Relaxed structures: P42/nmc ZrO2(100) on Fd-3m Ca2Ta2O7(110)

4 cells of ZrO2(100) on 1 of Ca2Ta2O7(110), with [010] along [1-10]; the film is strained by +2.4% and +0.1% in the plane and −1.0% along its normal. The learned potential PET-MAD placed the film on the substrate, for up to three pairs of terminations. DFT then relaxed up to 6 Å on each side of the interface, with the rest of the substrate held and the rest of the film rigid, and the same atoms of each slab alone.

The interface (20 Ca, 158 O, 20 Ta and 44 Zr atoms), relaxed in r2SCAN+rVV10:
242
Lattice="7.3624 0 0 0 10.412 0 0 0 51.84" pbc="T T F"
O 1.496 2.85 6.718
O 5.858 2.854 6.721
Ta 7.36 3.796 7.216
Ca 3.674 3.957 7.226
O 1.374 5.404 7.475
O 5.997 5.409 7.474
O 3.683 6.171 8.634
Ca 1.878 1.303 8.839
Ca 5.479 1.301 8.841
O 0.001 7.269 8.943
O 3.678 2.781 8.984
O 7.361 3.283 9.017
Ta 1.757 6.418 9.029
Ta 5.605 6.418 9.03
O 3.68 10.106 8.974
O 7.361 0.306 9.169
O 2.258 7.916 10.185
O 5.108 7.92 10.186
O 1.47 5.216 10.414
O 5.891 5.217 10.415
Ta 3.681 9.238 10.592
Ca 0 9.182 10.724
Ta 0 3.818 10.89
Ca 3.681 3.782 10.947
O 1.455 2.666 11.236
O 5.905 2.667 11.235
O 2.255 0.044 11.252
O 5.104 0.046 11.254
O 0 0.595 12.648
Ta 1.841 1.302 12.648
Ta 5.522 1.302 12.648
O 3.681 2.008 12.648
O 0 4.611 12.648
O 3.681 5.206 12.648
Ca 1.841 6.508 12.648
Ca 5.522 6.508 12.648
O 0 7.809 12.648
O 3.681 8.404 12.648
O 2.261 0 14.068
O 5.101 0 14.068
O 1.42 2.603 14.068
O 5.943 2.603 14.068
Ta 0 3.905 14.489
Ca 3.681 3.905 14.489
Ca 0 9.111 14.489
Ta 3.681 9.111 14.489
O 1.42 5.206 14.909
O 5.943 5.206 14.909
O 2.261 7.809 14.909
O 5.101 7.809 14.909
O 0 0 16.329
Ca 1.841 1.302 16.329
Ca 5.522 1.302 16.329
O 3.681 2.603 16.329
O 0 3.198 16.329
O 3.681 5.801 16.329
Ta 1.841 6.508 16.329
Ta 5.522 6.508 16.329
O 0 7.214 16.329
O 3.681 9.817 16.329
O 1.42 5.206 17.749
O 5.943 5.206 17.749
O 2.261 7.809 17.749
O 5.101 7.809 17.749
Ta 0 3.905 18.17
Ca 3.681 3.905 18.17
Ca 0 9.111 18.17
Ta 3.681 9.111 18.17
O 2.261 0 18.59
O 5.101 0 18.59
O 1.42 2.603 18.59
O 5.943 2.603 18.59
O 3.681 5.282 19.907
Ca 1.865 6.59 19.92
Ca 5.495 6.591 19.922
O 0 0.631 19.963
Ta 1.844 1.278 19.978
Ta 5.517 1.278 19.981
O 3.681 2.033 19.999
O 7.357 4.574 20.021
O 7.361 7.846 20.043
O 3.68 8.439 20.026
O 2.241 0 21.379
O 1.411 2.603 21.445
O 5.953 2.599 21.446
O 5.126 10.408 21.382
Ca 3.681 3.963 21.701
Ta 7.361 3.828 21.837
Ca 7.361 9.147 21.975
Ta 3.68 9.249 22.046
O 1.444 5.229 22.116
O 5.904 5.22 22.129
O 5.093 7.935 22.529
O 2.252 7.95 22.533
O 0.009 0.36 23.413
O 3.671 5.79 23.408
Ca 1.955 1.284 23.478
Ca 5.423 1.277 23.505
O 3.693 2.744 23.491
Ta 1.808 6.399 23.53
Ta 5.54 6.393 23.538
O 7.349 7.082 23.639
O 3.684 10.112 23.649
O 0.002 3.687 23.821
Ca 3.692 3.867 25.335
O 1.852 5.855 25.34
O 5.452 5.844 25.358
O 1.676 2.34 25.566
O 5.712 2.341 25.604
Ta 0.003 3.22 25.729
O 0.053 4.582 27.017
O 3.555 7.552 27.218
O 6.85 9.988 27.209
O 3.628 10.31 27.23
O 3.724 2.408 27.293
Zr 2.064 1.31 27.419
O 3.61 5.033 27.387
Zr 1.799 6.403 27.39
Zr 5.312 6.451 27.384
O 7.259 7.241 27.39
Zr 5.478 1.083 27.455
O 0.04 2.092 27.466
Zr 7.221 8.922 28.853
Zr 3.55 9.002 28.852
O 1.67 0.018 28.951
Zr 3.738 3.761 28.969
O 5.605 5.207 28.997
O 1.765 7.87 29.032
O 5.351 7.858 29.038
O 5.502 2.621 29.062
O 1.908 2.66 29.064
Zr 0.007 3.676 29.091
O 1.615 5.232 29.051
O 5.323 0.001 29.178
Zr 1.822 1 30.831
O 7.339 2.107 30.766
O 3.641 4.673 30.793
Zr 5.436 6.292 30.849
O 7.264 7.269 30.846
O 3.42 9.817 30.793
O 7.284 9.891 30.802
Zr 5.519 1.095 30.879
O 3.641 2.009 30.886
O 7.268 4.679 30.859
Zr 1.74 6.32 30.854
O 3.594 7.219 30.899
O 1.757 0.009 32.589
O 5.438 0.009 32.589
O 1.757 2.624 32.59
O 5.438 2.624 32.59
Zr 3.598 3.617 32.59
Zr 7.279 3.617 32.59
O 1.757 5.215 32.589
O 5.438 5.215 32.589
O 1.757 7.83 32.59
O 5.438 7.83 32.59
Zr 3.598 8.823 32.59
Zr 7.279 8.823 32.59
Zr 1.756 1.041 34.37
Zr 5.437 1.041 34.37
O 3.597 2.034 34.371
O 7.279 2.034 34.371
O 3.597 4.649 34.371
O 7.278 4.649 34.371
Zr 1.756 6.247 34.37
Zr 5.437 6.247 34.37
O 3.597 7.24 34.371
O 7.279 7.24 34.371
O 3.597 9.855 34.371
O 7.278 9.855 34.371
O 1.757 0.009 36.15
O 5.438 0.009 36.15
O 1.757 5.215 36.15
O 5.438 5.215 36.15
O 1.757 2.624 36.15
O 5.438 2.624 36.15
Zr 3.598 3.617 36.151
Zr 7.279 3.617 36.151
O 1.757 7.83 36.15
O 5.438 7.83 36.15
Zr 3.598 8.823 36.151
Zr 7.279 8.823 36.151
Zr 1.756 1.041 37.931
Zr 5.437 1.041 37.931
O 3.597 2.034 37.931
O 7.279 2.034 37.931
O 3.597 4.649 37.931
O 7.278 4.649 37.931
Zr 1.756 6.247 37.931
Zr 5.437 6.247 37.931
O 3.597 7.24 37.931
O 7.279 7.24 37.931
O 3.597 9.855 37.931
O 7.278 9.855 37.931
O 1.757 0.009 39.71
O 5.438 0.009 39.71
O 1.757 2.624 39.711
O 5.438 2.624 39.711
Zr 3.598 3.617 39.711
Zr 7.279 3.617 39.711
O 1.757 5.215 39.71
O 5.438 5.215 39.71
O 1.757 7.83 39.711
O 5.438 7.83 39.711
Zr 3.598 8.823 39.711
Zr 7.279 8.823 39.711
Zr 1.75 1.105 41.378
Zr 5.431 1.105 41.378
O 3.594 2.009 41.361
O 7.276 2.009 41.361
Zr 1.75 6.311 41.378
Zr 5.431 6.311 41.378
O 3.594 7.215 41.361
O 7.276 7.215 41.361
O 3.605 4.638 41.527
O 7.287 4.638 41.527
O 3.605 9.844 41.527
O 7.287 9.844 41.527
O 1.762 0.199 43.282
O 5.443 0.199 43.282
O 1.758 2.849 43.303
O 5.439 2.849 43.303
O 1.762 5.405 43.282
O 5.443 5.405 43.282
O 1.758 8.055 43.303
O 5.439 8.055 43.303
Zr 3.602 4.042 43.561
Zr 7.283 4.042 43.561
Zr 3.602 9.248 43.561
Zr 7.283 9.248 43.561
Zr 1.757 1.493 44.809
Zr 5.439 1.493 44.809
Zr 1.757 6.699 44.809
Zr 5.439 6.699 44.809
O 3.602 0.166 45.087
O 7.283 0.166 45.087
O 3.599 2.603 45.131
O 7.28 2.603 45.131
O 3.602 5.372 45.087
O 7.283 5.372 45.087
O 3.599 7.809 45.131
O 7.28 7.809 45.131

The strained slab of P42/nmc ZrO2(100) alone (88 O and 44 Zr atoms), relaxed in r2SCAN+rVV10:
132
Lattice="7.3624 0 0 0 10.412 0 0 0 32" pbc="T T F"
O 3.691 2.542 7.023
O 3.484 7.748 7.023
O 3.564 0.069 7.062
O 0.017 2.218 7.144
O 0.385 4.907 7.063
O 3.611 5.275 7.062
O 7.158 7.424 7.144
O 6.79 10.113 7.064
Zr 1.951 1.486 7.322
Zr 5.225 6.691 7.322
Zr 5.46 1.242 7.38
Zr 1.715 6.448 7.38
Zr 3.731 3.963 8.629
Zr 3.444 9.169 8.629
Zr 0.024 3.833 8.691
Zr 7.151 9.039 8.691
O 1.637 0.135 8.776
O 5.538 5.341 8.776
O 5.508 2.743 8.867
O 1.913 2.767 8.896
O 1.667 7.948 8.867
O 5.262 7.973 8.896
O 5.263 0.118 9.015
O 1.912 5.324 9.015
O 3.83 4.561 10.62
O 7.289 4.712 10.635
O 3.344 9.767 10.62
O 7.248 9.918 10.635
Zr 1.797 1.064 10.729
O 7.33 2.111 10.703
Zr 5.377 6.27 10.729
O 7.207 7.316 10.704
Zr 5.529 1.167 10.771
O 3.619 1.949 10.821
Zr 1.645 6.373 10.771
O 3.556 7.155 10.821
O 1.747 0.029 12.443
O 5.428 0.029 12.443
O 1.746 2.644 12.443
O 5.427 2.644 12.443
Zr 3.587 3.637 12.444
Zr 7.269 3.637 12.444
O 1.747 5.235 12.443
O 5.428 5.235 12.443
O 1.746 7.85 12.443
O 5.427 7.85 12.443
Zr 3.587 8.843 12.444
Zr 7.269 8.843 12.444
Zr 1.745 1.06 14.224
Zr 5.426 1.06 14.224
O 3.587 2.054 14.224
O 7.268 2.054 14.224
O 3.586 4.669 14.225
O 7.268 4.669 14.225
Zr 1.745 6.267 14.224
Zr 5.426 6.267 14.224
O 3.587 7.26 14.224
O 7.268 7.26 14.224
O 3.586 9.875 14.225
O 7.268 9.875 14.225
O 1.747 0.029 16.003
O 5.428 0.029 16.003
O 1.746 2.644 16.004
O 5.427 2.644 16.004
Zr 3.587 3.637 16.004
Zr 7.269 3.637 16.004
O 1.747 5.235 16.003
O 5.428 5.235 16.003
O 1.746 7.85 16.004
O 5.427 7.85 16.004
Zr 3.587 8.843 16.004
Zr 7.269 8.843 16.004
Zr 1.745 1.06 17.784
Zr 5.426 1.06 17.784
O 3.587 2.054 17.784
O 7.268 2.054 17.784
O 3.586 4.669 17.785
O 7.268 4.669 17.785
Zr 1.745 6.267 17.784
Zr 5.426 6.267 17.784
O 3.587 7.26 17.784
O 7.268 7.26 17.784
O 3.586 9.875 17.785
O 7.268 9.875 17.785
O 1.747 0.029 19.563
O 5.428 0.029 19.563
O 1.746 2.644 19.564
O 5.427 2.644 19.564
Zr 3.587 3.637 19.565
Zr 7.269 3.637 19.565
O 1.747 5.235 19.563
O 5.428 5.235 19.563
O 1.746 7.85 19.564
O 5.427 7.85 19.564
Zr 3.587 8.843 19.565
Zr 7.269 8.843 19.565
Zr 1.739 1.125 21.232
Zr 5.42 1.125 21.232
O 3.584 2.029 21.215
O 7.265 2.029 21.215
Zr 1.739 6.331 21.232
Zr 5.42 6.331 21.232
O 3.584 7.235 21.215
O 7.265 7.235 21.215
O 3.595 4.658 21.38
O 7.276 4.658 21.38
O 3.595 9.864 21.38
O 7.276 9.864 21.38
O 1.751 0.219 23.136
O 5.433 0.219 23.136
O 1.751 5.425 23.136
O 5.433 5.425 23.136
O 1.748 2.869 23.156
O 5.429 2.869 23.156
O 1.748 8.075 23.156
O 5.429 8.075 23.156
Zr 3.591 4.062 23.414
Zr 7.272 4.062 23.414
Zr 3.591 9.268 23.414
Zr 7.272 9.268 23.414
Zr 1.747 1.513 24.663
Zr 5.428 1.513 24.663
Zr 1.747 6.719 24.663
Zr 5.428 6.719 24.663
O 3.591 0.186 24.941
O 7.273 0.186 24.941
O 3.591 5.392 24.941
O 7.273 5.392 24.941
O 3.588 2.623 24.984
O 7.269 2.623 24.984
O 3.588 7.829 24.984
O 7.269 7.829 24.984
